Relaxed structures from a DFT study of La on Si's site in a stack of amorphous SiO2 between Ru(0001) electrodes with 1.1 more O per nm²

They can include metastable forms and reference structures, such as a clean host or a free molecule. Learned potentials proposed many of the starting structures, and made any amorphous part.

A periodic cell (LaO74Ru75Si35), relaxed in r2SCAN:
185
Lattice="9.7515 0 0 0.3751 9.7442 0 0.5397 -0.2174 29.5115" pbc="T T T"
Ru 2.292 1.133 0.015
Ru 7.582 2.441 0.043
Ru 0.417 3.105 0.005
Ru 3.101 3.752 0.034
Ru 5.729 4.382 0.05
Ru 8.346 4.994 0.006
Ru 3.794 6.277 0.023
Ru 9.468 0.429 0.06
Ru 1.269 5.687 0.053
Ru 6.479 6.937 0.06
Ru 9.105 7.626 0.067
Ru 1.968 8.31 0.096
Ru 4.603 8.86 0.054
Ru 7.227 9.545 0.072
Ru 1.21 0.054 2.11
Ru 3.834 0.691 2.07
Ru 6.461 1.344 2.063
Ru 9.096 1.982 2.095
Ru 1.961 2.646 2.056
Ru 4.586 3.282 2.071
Ru 7.214 3.94 2.085
Ru 9.84 4.578 2.095
Ru 2.72 5.23 2.117
Ru 5.346 5.886 2.084
Ru 7.96 6.536 2.096
Ru 0.808 7.164 2.134
Ru 3.482 7.824 2.12
Ru 6.103 8.478 2.111
Ru 8.729 9.13 2.106
Ru 9.471 0.478 4.244
Ru 2.361 1.133 4.238
Ru 4.978 1.77 4.225
Ru 7.598 2.411 4.238
Ru 0.48 3.064 4.237
Ru 3.105 3.711 4.241
Ru 5.721 4.364 4.242
Ru 8.358 5.015 4.237
Ru 1.225 5.661 4.241
Ru 3.861 6.318 4.249
Ru 1.975 8.263 4.246
Ru 4.601 8.925 4.238
Ru 7.225 9.57 4.247
Ru 6.471 6.962 4.253
Ru 9.108 7.62 4.258
Ru 1.229 0.03 6.389
Ru 3.853 0.685 6.403
Ru 6.467 1.335 6.407
Ru 9.105 1.983 6.394
Ru 1.975 2.632 6.396
Ru 4.599 3.279 6.399
Ru 7.215 3.924 6.358
Ru 9.874 4.576 6.375
Ru 2.729 5.229 6.406
Ru 5.332 5.869 6.394
Ru 7.997 6.523 6.361
Ru 0.863 7.185 6.39
Ru 3.474 7.834 6.4
Ru 6.084 8.489 6.381
Ru 8.74 9.124 6.393
Ru 9.483 0.498 8.438
Ru 4.971 1.768 8.445
Ru 7.6 2.377 8.429
Ru 0.508 3.062 8.437
Ru 3.081 3.723 8.447
Ru 8.318 4.954 8.393
Ru 1.266 5.66 8.448
Ru 3.823 6.312 8.446
Ru 6.511 7.006 8.398
Ru 7.231 9.588 8.442
Ru 2.349 1.123 8.457
Ru 5.788 4.387 8.494
Ru 9.069 7.608 8.464
Ru 1.985 8.265 8.464
Ru 4.575 8.937 8.455
O 7.206 4.873 10.132
O 7.777 7.478 10.094
Si 7.599 6.159 11.097
O 9.002 5.781 11.797
O 6.343 6.484 12.013
O 0.99 7.811 12.275
O 5.389 8.906 12.469
O 2.672 0.519 12.774
Si 10.147 6.445 12.765
O 3.961 6.58 13.005
Si 5.401 7.369 13.009
O 1.609 5.351 13.081
Si 4.105 0.216 13.421
O 4.909 1.625 13.798
Si 3.057 5.493 13.822
O 3.894 4.13 14.065
O 9.346 6.783 14.197
La 1.903 8.887 14.233
O 6.156 7.193 14.42
O 8.097 4.38 14.621
O 4.159 9.008 14.687
O 0.65 2.8 14.84
Si 4.361 2.752 14.834
Si 8.65 5.819 15.291
O 2.7 6.217 15.263
Si 9.204 3.593 15.547
O 3.097 2.151 15.608
O 1.029 0.496 15.977
Si 1.551 1.977 15.971
O 5.447 3.072 16.02
Si 6.187 7.227 16.019
O 9.784 5.029 16.157
O 7.611 6.498 16.307
O 4.94 6.396 16.668
Si 3.319 6.537 16.723
O 6.322 8.679 16.694
O 8.641 2.682 16.792
O 2.928 8.072 17.091
O 1.355 2.78 17.411
Si 5.662 2.74 17.594
O 6.306 1.269 17.836
O 2.642 5.666 17.922
Si 9.637 2.851 18.094
Si 6.174 9.507 18.059
O 6.622 3.808 18.319
O 4.249 2.848 18.391
O 4.251 -0.125 18.495
Si 3.314 8.71 18.535
O 9.187 4.254 18.794
O 1.744 -0.108 19.037
O 9.642 1.731 19.276
Si 7.661 4.532 19.286
O 7.213 6.082 19.293
O 6.949 8.749 19.266
Si 2.795 6.026 19.514
O 3.625 7.436 19.53
Si 1.24 1.116 19.945
Si 3.702 3.139 19.869
O 2.345 2.295 20.139
Si 7.461 7.466 20.075
O 3.488 4.723 20.153
O 9.046 7.613 20.295
O 1.515 6.341 20.447
O 7.651 3.932 20.805
O 4.835 2.742 20.987
Si 10.029 6.86 21.326
O 0.891 0.451 21.368
O 6.763 7.303 21.545
O 9.358 5.56 22.037
Si 8.47 4.213 22.155
O 3.624 1.069 22.493
Si 4.68 2.295 22.512
O 10.281 7.942 22.514
O 9.39 2.961 22.663
Si 1.295 9.357 22.729
Si 6.702 7.908 23.03
O 7.76 9.165 23.106
O 6 1.67 23.205
O 7.355 4.387 23.314
O 5.228 8.522 23.276
O 2.695 8.771 23.291
O 4.154 3.514 23.458
Si 4.048 9.568 23.517
O 0.531 0.738 23.86
Si 6.958 0.68 24.039
Si 9.513 2.15 24.068
O 6.958 6.795 24.194
O 8.078 1.658 24.635
Si 7.073 5.237 24.641
Si 4.221 4.135 24.942
O 3.783 0.527 24.985
O 3.251 5.402 25.124
O 10.116 3.148 25.217
O 6.299 -0.114 25.284
O 5.714 4.64 25.306
O 8.238 5.001 25.741
O 3.676 2.996 26.012
Si 9.63 4.335 26.244
Si 3.832 1.433 26.302
O 0.938 5.573 26.275
O 2.714 7.666 26.349
Si 2.482 6.038 26.397
Si 6.355 9.544 26.84
O 5.273 1.286 27.136
O 2.747 0.605 27.24
O 5.07 8.547 27.248
Si 3.362 8.656 27.485
O 7.693 9.184 27.604
O 9.475 3.713 27.755
O 3.068 5.451 27.817
Ru 5.476 1.583 29.501

A periodic cell (LaO74Ru75Si35), relaxed in r2SCAN:
185
Lattice="9.7515 0 0 0.3751 9.7442 0 0.5397 -0.2174 29.5115" pbc="T T T"
Ru 2.238 1.074 0.108
Ru 4.885 1.742 0.096
Ru 0.36 3.04 0.109
Ru 3.043 3.687 0.142
Ru 8.287 4.93 0.09
Ru 1.207 5.624 0.142
Ru 3.736 6.213 0.126
Ru 4.551 8.803 0.147
Ru 9.41 0.37 0.163
Ru 7.51 2.376 0.154
Ru 5.666 4.318 0.16
Ru 6.418 6.873 0.167
Ru 9.043 7.566 0.17
Ru 1.915 8.254 0.174
Ru 7.166 9.487 0.168
Ru 1.15 -0.009 2.204
Ru 3.772 0.627 2.175
Ru 6.396 1.279 2.17
Ru 9.031 1.92 2.207
Ru 1.894 2.58 2.157
Ru 4.521 3.215 2.181
Ru 7.156 3.875 2.189
Ru 9.774 4.517 2.192
Ru 2.653 5.165 2.22
Ru 5.28 5.823 2.193
Ru 7.897 6.469 2.197
Ru 0.749 7.104 2.23
Ru 3.418 7.764 2.213
Ru 6.039 8.415 2.215
Ru 8.662 9.07 2.21
Ru 0.409 3.003 4.349
Ru 8.285 4.949 4.346
Ru 1.155 5.596 4.339
Ru 1.91 8.203 4.343
Ru 4.537 8.861 4.349
Ru 9.409 0.412 4.352
Ru 2.301 1.064 4.354
Ru 4.913 1.702 4.351
Ru 7.521 2.342 4.363
Ru 3.04 3.64 4.36
Ru 5.65 4.291 4.355
Ru 3.79 6.25 4.351
Ru 6.404 6.9 4.357
Ru 9.042 7.556 4.355
Ru 7.153 9.512 4.366
Ru 1.164 -0.036 6.496
Ru 3.794 0.622 6.538
Ru 9.024 1.92 6.512
Ru 1.902 2.563 6.497
Ru 7.16 3.856 6.49
Ru 9.786 4.507 6.486
Ru 2.648 5.153 6.511
Ru 5.262 5.799 6.5
Ru 7.925 6.45 6.465
Ru 0.794 7.103 6.477
Ru 3.403 7.769 6.503
Ru 6.017 8.422 6.505
Ru 8.654 9.066 6.493
Ru 6.382 1.263 6.559
Ru 4.531 3.185 6.554
Ru 9.429 0.45 8.531
Ru 1.174 5.579 8.55
Ru 3.733 6.241 8.544
Ru 6.395 6.845 8.506
Ru 9.023 7.591 8.53
Ru 2.248 1.034 8.576
Ru 7.582 2.314 8.567
Ru 0.392 3.004 8.558
Ru 2.994 3.667 8.564
Ru 5.642 4.317 8.557
Ru 8.252 4.931 8.559
Ru 1.916 8.187 8.554
Ru 4.48 8.809 8.562
Ru 7.223 9.465 8.598
Ru 4.892 1.666 8.714
O 7.067 5.569 10.204
O 8.055 8.046 10.313
O 5.045 1.548 10.714
Si 7.762 6.691 11.191
O 9.18 6.075 11.716
O 2.812 1.128 12.141
Si 4.422 1.07 12.138
O 1.078 8.095 12.328
O 6.726 7.036 12.38
O 5.251 9.244 12.398
Si 0.552 6.659 12.759
La 0.895 0.462 12.923
O 4.122 6.834 12.925
O 1.793 5.601 12.979
Si 5.442 7.782 13.041
O 4.99 1.991 13.408
Si 3.216 5.774 13.772
O 4.089 4.418 13.995
O 9.424 6.826 14.138
O 8.109 4.354 14.422
O 0.556 2.714 14.59
Si 4.467 2.949 14.618
O 5.749 7.926 14.614
O 1.381 0.399 15.139
Si 8.673 5.796 15.101
O 2.795 6.365 15.233
O 3.119 2.366 15.259
Si 9.163 3.544 15.384
Si 1.641 1.89 15.61
O 5.501 3 15.907
O 9.751 4.958 16.013
O 7.532 6.505 15.955
Si 6.155 7.326 16.045
O 8.633 2.587 16.605
O 4.995 6.35 16.638
Si 3.384 6.656 16.697
O 6.404 8.606 16.967
O 1.334 2.463 17.121
O 3.259 8.225 17.102
Si 5.724 2.746 17.511
O 6.395 1.292 17.837
Si 9.663 2.695 17.903
O 2.62 5.833 17.888
O 6.68 3.846 18.209
Si 6.296 9.553 18.247
O 4.311 2.834 18.314
O 9.263 4.121 18.599
Si 3.495 8.734 18.624
O 4.393 -0.047 18.749
O 9.695 1.62 19.121
O 2.21 9.575 19.054
Si 7.778 4.514 19.174
O 7.377 6.091 19.204
O 7.117 8.82 19.429
Si 2.871 6.051 19.499
O 3.769 7.417 19.56
Si 3.749 3.106 19.803
Si 1.275 1.077 19.902
O 2.356 2.291 20.018
O 3.549 4.697 20.03
Si 7.592 7.434 20.095
O 9.18 7.554 20.27
O 1.651 6.347 20.51
O 7.801 3.937 20.701
O 4.836 2.706 20.963
O 0.891 0.467 21.338
Si 10.126 6.836 21.355
O 6.882 7.217 21.549
O 9.454 5.525 22.037
Si 8.522 4.203 22.123
O 3.621 1.047 22.476
Si 4.674 2.274 22.506
O 10.287 7.952 22.52
O 9.4 2.943 22.674
Si 1.311 9.366 22.712
Si 6.725 7.865 23.022
O 7.758 9.138 23.123
O 5.98 1.636 23.224
O 7.351 4.4 23.218
O 5.245 8.493 23.199
O 2.711 8.752 23.233
O 4.129 3.501 23.427
Si 4.067 9.536 23.495
O 0.548 0.731 23.845
Si 6.943 0.643 24.07
Si 9.514 2.131 24.086
O 6.935 6.755 24.191
O 8.075 1.629 24.627
Si 7.073 5.184 24.599
Si 4.211 4.079 24.941
O 3.787 0.454 24.977
O 3.269 5.354 25.192
O 6.308 -0.158 25.324
O 10.112 3.102 25.251
O 5.727 4.55 25.251
O 8.246 4.947 25.681
O 3.66 2.918 25.973
Si 3.809 1.359 26.306
Si 9.614 4.296 26.277
O 0.932 5.526 26.291
O 2.712 7.601 26.428
Si 2.476 5.975 26.468
Si 6.339 9.51 26.891
O 2.724 0.542 27.249
O 5.238 1.244 27.151
O 5.062 8.502 27.303
Si 3.354 8.61 27.557
O 7.669 9.193 27.684
O 9.423 3.713 27.791
O 3.021 5.379 27.898

A periodic cell (LaO74Ru75Si35), relaxed in r2SCAN:
185
Lattice="9.7515 0 0 0.3751 9.7442 0 0.5397 -0.2174 29.5115" pbc="T T T"
Ru 4.942 1.774 0.048
Ru 9.471 0.399 0.118
Ru 2.297 1.104 0.066
Ru 7.582 2.41 0.103
Ru 0.422 3.077 0.06
Ru 3.106 3.721 0.093
Ru 5.73 4.351 0.111
Ru 8.35 4.963 0.051
Ru 1.271 5.657 0.105
Ru 3.798 6.247 0.08
Ru 6.481 6.906 0.118
Ru 9.106 7.597 0.126
Ru 1.974 8.284 0.143
Ru 4.608 8.833 0.104
Ru 7.229 9.518 0.12
Ru 3.838 0.661 2.128
Ru 6.463 1.312 2.121
Ru 1.962 2.615 2.112
Ru 4.589 3.25 2.132
Ru 7.218 3.908 2.144
Ru 9.841 4.548 2.15
Ru 5.349 5.858 2.144
Ru 1.215 0.023 2.163
Ru 9.099 1.953 2.157
Ru 2.722 5.198 2.174
Ru 7.962 6.504 2.154
Ru 0.814 7.136 2.19
Ru 3.484 7.795 2.173
Ru 6.106 8.447 2.166
Ru 8.73 9.101 2.164
Ru 9.481 0.445 4.303
Ru 2.364 1.101 4.302
Ru 4.98 1.737 4.29
Ru 7.597 2.378 4.302
Ru 0.484 3.036 4.301
Ru 3.105 3.679 4.302
Ru 5.722 4.331 4.304
Ru 8.359 4.983 4.297
Ru 1.227 5.63 4.296
Ru 3.86 6.289 4.305
Ru 6.472 6.933 4.315
Ru 9.111 7.59 4.315
Ru 1.978 8.238 4.303
Ru 4.604 8.894 4.299
Ru 7.224 9.537 4.311
Ru 7.225 3.889 6.431
Ru 9.87 4.542 6.438
Ru 7.996 6.486 6.418
Ru 0.87 7.149 6.446
Ru 8.739 9.099 6.45
Ru 1.239 0.002 6.46
Ru 3.853 0.654 6.476
Ru 6.466 1.298 6.479
Ru 9.107 1.953 6.45
Ru 1.978 2.595 6.469
Ru 4.6 3.241 6.471
Ru 2.729 5.193 6.471
Ru 5.336 5.836 6.451
Ru 3.479 7.803 6.464
Ru 6.088 8.454 6.463
Ru 9.487 0.477 8.492
Ru 4.983 1.747 8.518
Ru 7.613 2.338 8.497
Ru 0.481 3.044 8.502
Ru 3.079 3.695 8.514
Ru 5.764 4.341 8.536
Ru 8.319 4.924 8.479
Ru 1.257 5.629 8.507
Ru 3.822 6.279 8.504
Ru 6.498 6.943 8.474
Ru 9.083 7.604 8.498
Ru 1.978 8.224 8.521
Ru 4.576 8.892 8.524
Ru 7.254 9.534 8.524
Ru 2.358 1.087 8.575
O 7.821 7.723 10.149
O 7.124 5.196 10.164
Si 7.708 6.392 11.143
O 2.925 0.995 11.746
O 9.171 5.923 11.652
O 0.997 8.001 12.179
O 5.405 9.028 12.249
O 6.665 6.721 12.3
Si 0.51 6.589 12.698
Si 4.01 0.477 12.829
O 4.134 6.619 12.905
O 1.738 5.532 12.978
Si 5.451 7.572 12.989
La 1.119 0.182 13.291
O 4.834 1.734 13.569
Si 3.165 5.636 13.775
O 3.518 9.423 13.927
O 3.932 4.218 14.013
O 9.369 6.827 14.067
O 8.113 4.389 14.473
O 5.862 7.761 14.526
O 0.604 2.771 14.699
Si 4.346 2.792 14.713
Si 8.675 5.84 15.124
O 2.792 6.287 15.221
O 3.048 2.19 15.437
Si 9.186 3.603 15.437
O 1.008 0.447 15.613
Si 1.528 1.91 15.842
O 5.431 2.988 15.941
O 9.773 5.037 16.032
O 7.578 6.544 16.044
Si 6.168 7.323 16.031
O 4.99 6.377 16.636
O 8.621 2.69 16.68
Si 3.371 6.641 16.674
O 6.348 8.664 16.888
O 3.18 8.203 17.066
O 1.318 2.681 17.286
Si 5.669 2.76 17.538
O 6.354 1.317 17.863
O 2.627 5.811 17.875
Si 9.612 2.824 17.998
O 6.612 3.872 18.234
Si 6.227 9.571 18.198
O 4.259 2.858 18.343
Si 3.403 8.77 18.562
O 4.318 -0.031 18.674
O 9.182 4.241 18.685
O 1.77 -0.077 18.974
O 9.638 1.727 19.204
Si 7.673 4.568 19.212
O 7.25 6.134 19.232
O 7.021 8.837 19.402
Si 2.82 6.078 19.479
O 3.656 7.482 19.552
Si 3.709 3.157 19.824
Si 1.243 1.132 19.893
O 2.332 2.332 20.076
O 3.517 4.749 20.061
Si 7.507 7.477 20.098
O 9.095 7.595 20.279
O 1.561 6.347 20.455
O 7.685 3.986 20.743
O 4.815 2.758 20.971
O 0.905 0.461 21.318
Si 10.07 6.862 21.327
O 6.818 7.259 21.565
O 9.397 5.563 22.036
Si 8.475 4.237 22.124
O 3.62 1.081 22.492
Si 4.675 2.306 22.502
O 10.29 7.964 22.5
O 9.374 2.973 22.643
Si 1.308 9.381 22.694
Si 6.711 7.899 23.037
O 7.76 9.164 23.116
O 5.993 1.669 23.198
O 5.238 8.529 23.249
O 7.348 4.417 23.27
O 2.701 8.784 23.262
Si 3.68 -0.171 23.508
O 4.151 3.524 23.451
O 0.538 0.762 23.818
Si 6.953 0.682 24.044
Si 9.511 2.165 24.051
O 6.944 6.795 24.213
O 8.08 1.664 24.62
Si 7.078 5.227 24.629
Si 4.228 4.12 24.949
O 3.785 0.505 24.99
O 10.116 3.147 25.212
O 3.272 5.392 25.165
O 6.311 -0.108 25.304
O 5.731 4.606 25.295
O 8.251 4.991 25.719
O 3.679 2.972 26.005
Si 3.833 1.41 26.311
Si 9.633 4.326 26.256
O 0.947 5.561 26.293
Si 2.49 6.019 26.438
O 2.726 7.647 26.398
Si 6.363 9.543 26.864
O 5.268 1.278 27.154
O 2.755 0.584 27.262
O 5.086 8.535 27.279
Si 3.381 8.642 27.527
O 7.696 9.201 27.645
O 9.472 3.716 27.771
O 3.061 5.431 27.864

A periodic cell (LaO74Ru75Si35), relaxed in r2SCAN:
185
Lattice="9.7515 0 0 0.3751 9.7442 0 0.5397 -0.2174 29.5115" pbc="T T T"
Ru 9.393 0.363 0.149
Ru 2.221 1.07 0.095
Ru 4.87 1.736 0.082
Ru 7.493 2.368 0.143
Ru 0.344 3.035 0.094
Ru 3.027 3.68 0.129
Ru 5.65 4.311 0.145
Ru 8.269 4.925 0.081
Ru 1.192 5.617 0.13
Ru 3.721 6.208 0.113
Ru 4.534 8.796 0.135
Ru 6.4 6.866 0.154
Ru 9.026 7.561 0.156
Ru 1.897 8.248 0.161
Ru 7.149 9.479 0.159
Ru 1.878 2.574 2.144
Ru 1.133 -0.016 2.189
Ru 3.754 0.62 2.162
Ru 6.379 1.272 2.158
Ru 9.014 1.914 2.193
Ru 4.504 3.209 2.168
Ru 7.138 3.868 2.176
Ru 9.757 4.51 2.179
Ru 2.637 5.158 2.206
Ru 5.263 5.817 2.18
Ru 7.879 6.462 2.184
Ru 0.731 7.097 2.217
Ru 3.401 7.757 2.2
Ru 6.021 8.408 2.203
Ru 8.645 9.062 2.197
Ru 9.392 0.405 4.335
Ru 2.283 1.057 4.338
Ru 4.896 1.695 4.335
Ru 7.505 2.334 4.348
Ru 0.391 2.996 4.332
Ru 3.023 3.633 4.344
Ru 5.632 4.283 4.339
Ru 8.268 4.942 4.332
Ru 1.138 5.588 4.324
Ru 3.773 6.242 4.337
Ru 6.387 6.892 4.343
Ru 9.024 7.548 4.341
Ru 1.891 8.195 4.327
Ru 4.519 8.854 4.335
Ru 7.136 9.504 4.351
Ru 7.906 6.442 6.448
Ru 1.146 -0.044 6.479
Ru 3.773 0.617 6.523
Ru 6.366 1.255 6.54
Ru 9.008 1.912 6.496
Ru 1.883 2.556 6.481
Ru 4.513 3.179 6.539
Ru 7.142 3.847 6.476
Ru 9.767 4.497 6.474
Ru 2.631 5.144 6.493
Ru 5.245 5.791 6.484
Ru 0.776 7.096 6.462
Ru 3.385 7.761 6.486
Ru 5.999 8.414 6.487
Ru 8.638 9.059 6.481
Ru 9.41 0.435 8.515
Ru 7.558 2.307 8.549
Ru 0.378 3.005 8.54
Ru 2.977 3.659 8.549
Ru 5.625 4.309 8.543
Ru 8.234 4.92 8.543
Ru 1.159 5.573 8.533
Ru 3.716 6.234 8.529
Ru 6.373 6.843 8.489
Ru 9.004 7.578 8.514
Ru 1.901 8.177 8.537
Ru 4.458 8.8 8.542
Ru 2.238 1.028 8.557
Ru 7.202 9.459 8.578
Ru 4.879 1.654 8.688
O 7.03 5.532 10.198
O 7.987 8.022 10.283
O 5.088 1.466 10.714
Si 7.715 6.671 11.159
O 9.125 6.078 11.718
Si 4.436 1.132 12.141
O 2.838 1.177 12.245
O 6.658 7.02 12.349
O 1.096 8.053 12.383
O 5.091 9.239 12.562
Si 10.234 6.646 12.771
O 1.717 5.568 13.044
O 4.027 6.859 12.992
Si 5.425 7.741 13.073
O 5.059 2.053 13.393
La 2.466 9.311 13.601
Si 3.133 5.736 13.825
O 3.991 4.396 14.109
O 9.354 6.834 14.147
O 8.16 4.329 14.458
Si 4.482 2.916 14.649
O 0.718 2.81 14.691
O 5.699 7.857 14.654
Si 8.66 5.786 15.132
O 2.755 6.472 15.248
O 3.208 2.136 15.258
Si 9.254 3.566 15.417
O 1.315 0.418 15.537
Si 1.673 1.947 15.733
O 5.515 3.025 15.927
O 7.491 6.451 15.987
O 9.768 5.018 16.053
Si 6.126 7.272 16.094
O 8.738 2.622 16.657
O 4.953 6.296 16.667
Si 3.36 6.663 16.741
O 6.367 8.562 16.998
O 3.3 8.243 17.115
O 1.458 2.644 17.218
Si 5.761 2.745 17.523
O 6.416 1.275 17.804
O 2.572 5.865 17.92
Si 9.749 2.789 17.955
O 6.731 3.832 18.218
O 4.357 2.833 18.338
Si 6.318 9.549 18.257
Si 3.515 8.759 18.646
O 9.301 4.198 18.653
O 4.424 -0.038 18.784
O 1.861 -0.136 19.06
O 9.752 1.687 19.149
Si 7.794 4.539 19.195
O 7.349 6.106 19.208
O 7.164 8.834 19.43
Si 2.872 6.064 19.531
O 3.768 7.432 19.57
Si 3.792 3.121 19.823
Si 1.312 1.107 19.925
O 3.586 4.716 20.02
O 2.408 2.306 20.061
Si 7.607 7.439 20.103
O 9.2 7.514 20.272
O 1.679 6.34 20.574
O 7.801 3.963 20.72
O 4.879 2.735 20.983
O 0.908 0.477 21.346
Si 10.133 6.83 21.389
O 6.898 7.232 21.556
Si 8.519 4.209 22.145
O 9.461 5.527 22.081
O 3.654 1.045 22.461
Si 4.696 2.281 22.519
O 10.282 7.969 22.532
O 9.389 2.939 22.683
Si 1.32 9.376 22.719
Si 6.736 7.873 23.032
O 7.767 9.149 23.13
O 5.998 1.651 23.246
O 7.342 4.402 23.233
O 5.252 8.49 23.203
O 2.722 8.758 23.226
O 4.127 3.498 23.438
Si 4.079 9.541 23.49
O 0.562 0.739 23.854
Si 6.953 0.647 24.086
Si 9.519 2.134 24.099
O 6.947 6.761 24.198
Si 7.066 5.19 24.612
O 8.089 1.622 24.653
Si 4.202 4.084 24.949
O 3.789 0.468 24.967
O 3.251 5.354 25.185
O 6.303 -0.162 25.324
O 10.12 3.114 25.251
O 5.714 4.568 25.26
O 8.235 4.941 25.694
O 3.657 2.923 25.983
Si 3.805 1.362 26.306
Si 9.611 4.301 26.281
O 0.917 5.539 26.289
O 2.702 7.606 26.413
Si 2.463 5.982 26.462
Si 6.33 9.501 26.891
O 2.715 0.541 27.236
O 5.234 1.238 27.151
O 5.05 8.496 27.29
Si 3.342 8.609 27.548
O 7.662 9.176 27.676
O 9.425 3.707 27.788
O 3.011 5.381 27.886

A periodic cell (O74Ru75Si36), relaxed in r2SCAN:
185
Lattice="9.7515 0 0 0.3751 9.7442 0 0.5397 -0.2174 29.5115" pbc="T T T"
Ru 9.383 0.373 0.126
Ru 2.211 1.078 0.073
Ru 4.859 1.745 0.064
Ru 7.48 2.375 0.12
Ru 0.336 3.04 0.074
Ru 3.02 3.685 0.105
Ru 5.637 4.318 0.122
Ru 8.26 4.934 0.057
Ru 1.181 5.625 0.103
Ru 3.715 6.211 0.086
Ru 6.392 6.874 0.128
Ru 9.015 7.568 0.132
Ru 1.887 8.253 0.134
Ru 4.524 8.805 0.109
Ru 7.141 9.488 0.127
Ru 3.744 0.626 2.139
Ru 6.368 1.279 2.135
Ru 1.868 2.582 2.122
Ru 4.495 3.218 2.144
Ru 1.122 -0.008 2.167
Ru 9.004 1.923 2.168
Ru 7.129 3.876 2.154
Ru 9.748 4.52 2.154
Ru 2.627 5.167 2.181
Ru 5.253 5.825 2.155
Ru 7.869 6.471 2.159
Ru 0.721 7.107 2.192
Ru 3.393 7.765 2.177
Ru 6.01 8.417 2.177
Ru 8.634 9.071 2.172
Ru 9.38 0.417 4.31
Ru 2.27 1.066 4.311
Ru 4.886 1.703 4.312
Ru 7.494 2.347 4.322
Ru 0.379 3.008 4.311
Ru 3.011 3.645 4.317
Ru 5.622 4.295 4.315
Ru 8.257 4.955 4.309
Ru 1.128 5.599 4.3
Ru 3.764 6.251 4.313
Ru 6.379 6.901 4.319
Ru 9.011 7.558 4.318
Ru 1.882 8.204 4.301
Ru 4.511 8.862 4.316
Ru 7.122 9.514 4.325
Ru 1.872 2.569 6.445
Ru 9.753 4.509 6.45
Ru 7.893 6.452 6.431
Ru 0.766 7.106 6.436
Ru 8.619 9.077 6.441
Ru 1.133 -0.031 6.451
Ru 3.763 0.623 6.486
Ru 6.355 1.269 6.52
Ru 8.994 1.927 6.466
Ru 4.504 3.19 6.504
Ru 7.135 3.861 6.458
Ru 2.62 5.159 6.468
Ru 5.239 5.803 6.461
Ru 3.377 7.771 6.456
Ru 5.995 8.417 6.477
Ru 9.396 0.448 8.486
Ru 2.221 1.032 8.513
Ru 7.544 2.343 8.524
Ru 0.362 3.011 8.516
Ru 2.979 3.683 8.516
Ru 5.591 4.293 8.505
Ru 8.238 4.955 8.542
Ru 1.15 5.583 8.507
Ru 3.713 6.242 8.51
Ru 6.379 6.844 8.489
Ru 9.01 7.619 8.479
Ru 1.903 8.198 8.502
Ru 4.446 8.812 8.519
Ru 7.193 9.472 8.559
Ru 4.835 1.668 8.659
O 7.327 5.705 10.286
O 8.089 8.285 10.306
O 4.581 1.516 10.789
Si 7.939 6.92 11.16
O 9.456 6.57 11.739
Si 4.423 0.97 12.241
O 6.957 7.098 12.457
O 5.435 9.244 12.52
O 2.778 0.636 12.646
O 1.374 8.345 12.95
O 1.92 5.774 13.034
Si 0.681 6.819 12.965
O 4.294 6.863 12.981
Si 5.656 7.767 13.108
O 4.909 1.979 13.456
Si 2.138 9.584 13.508
Si 3.352 5.844 13.825
O 4.12 4.441 14.075
O 9.514 6.843 14.298
O 8.059 4.421 14.489
O 0.454 2.661 14.573
Si 4.451 2.954 14.663
O 5.89 7.875 14.697
O 1.438 0.353 14.972
O 3.058 2.37 15.234
Si 8.72 5.795 15.212
O 2.918 6.482 15.265
Si 9.084 3.507 15.384
Si 1.572 1.936 15.516
O 5.462 2.959 15.95
O 9.79 4.864 16.033
O 7.645 6.53 16.129
Si 6.249 7.333 16.16
O 8.555 2.545 16.596
O 5.071 6.362 16.732
Si 3.47 6.704 16.764
O 6.422 8.649 17.039
O 1.245 2.276 17.066
O 3.34 8.28 17.144
Si 5.7 2.747 17.564
O 6.406 1.319 17.921
Si 9.596 2.616 17.893
O 2.647 5.881 17.905
O 6.644 3.877 18.217
O 4.266 2.825 18.319
Si 6.324 9.577 18.339
O 9.239 4.058 18.571
Si 3.532 8.757 18.694
O 4.423 -0.021 18.849
O 9.658 1.56 19.116
O 2.222 9.572 19.079
Si 7.774 4.507 19.181
O 7.409 6.093 19.2
Si 2.886 6.064 19.533
O 7.157 8.824 19.487
O 3.806 7.418 19.59
Si 3.713 3.094 19.82
Si 1.244 1.059 19.929
O 2.301 2.3 20.011
O 3.534 4.689 20.029
Si 7.62 7.417 20.128
O 9.209 7.533 20.281
O 1.678 6.372 20.541
O 7.802 3.923 20.694
O 4.815 2.688 20.945
O 0.847 0.438 21.346
Si 10.134 6.819 21.389
O 6.899 7.174 21.56
O 9.473 5.485 22.021
Si 8.517 4.179 22.128
O 3.617 1.014 22.421
Si 4.659 2.249 22.497
O 10.26 7.929 22.556
O 9.381 2.906 22.657
Si 1.29 9.345 22.734
Si 6.715 7.848 23.029
O 7.745 9.125 23.098
O 5.976 1.621 23.19
O 7.339 4.4 23.2
O 5.228 8.467 23.152
O 2.703 8.728 23.196
O 4.103 3.479 23.398
Si 4.058 9.516 23.465
O 0.543 0.716 23.855
Si 6.925 0.625 24.057
Si 9.5 2.115 24.089
O 6.914 6.74 24.193
O 8.058 1.61 24.613
Si 7.048 5.166 24.596
O 3.77 0.465 24.921
Si 4.174 4.068 24.917
O 3.245 5.354 25.139
O 10.101 3.102 25.222
O 5.698 4.523 25.218
O 6.649 9.556 25.283
O 8.222 4.922 25.663
O 3.613 2.909 25.933
O 0.908 5.538 26.22
Si 3.779 1.351 26.273
Si 9.606 4.299 26.258
Si 2.452 5.983 26.423
O 2.69 7.607 26.365
Si 6.307 9.498 26.863
O 5.216 1.241 27.088
O 2.688 0.532 27.19
O 5.027 8.497 27.251
Si 3.318 8.602 27.523
O 7.647 9.188 27.634
O 9.429 3.712 27.758
O 2.99 5.381 27.841
